Relaxed crystal structures

MnCoGe4 (Aea2), relaxed in r2SCAN:
{"group": "Aea2", "cell": {"a": 5.665, "b": 5.664, "c": 11.664}, "sites": [["Mn", "4a", 0, 0, 0.122], ["Co", "4a", 0, 0, 0.8921], ["Ge", "8b", 0.3434, 0.1555, -0.0103], ["Ge", "8b", 0.2484, 0.2445, 0.2662]]}

La5CoGe3 (P63/mcm), relaxed in r2SCAN:
{"group": "P6_3/mcm", "cell": {"a": 8.988, "c": 7.23}, "sites": [["La", "4d", "1/3", "2/3", 0], ["La", "6g", 0.2366, 0, 0.25], ["Ge", "6g", 0.5901, 0, 0.25], ["Co", "2b", 0, 0, 0]]}

SrCoGe (Pnma), relaxed in r2SCAN:
{"group": "Pnma", "cell": {"a": 7.49, "b": 4.146, "c": 9.309}, "sites": [["Sr", "4c", 0.004, 0.25, 0.6954], ["Co", "4c", 0.0981, 0.25, 0.0112], ["Ge", "4c", 0.2886, 0.25, 0.4337]]}
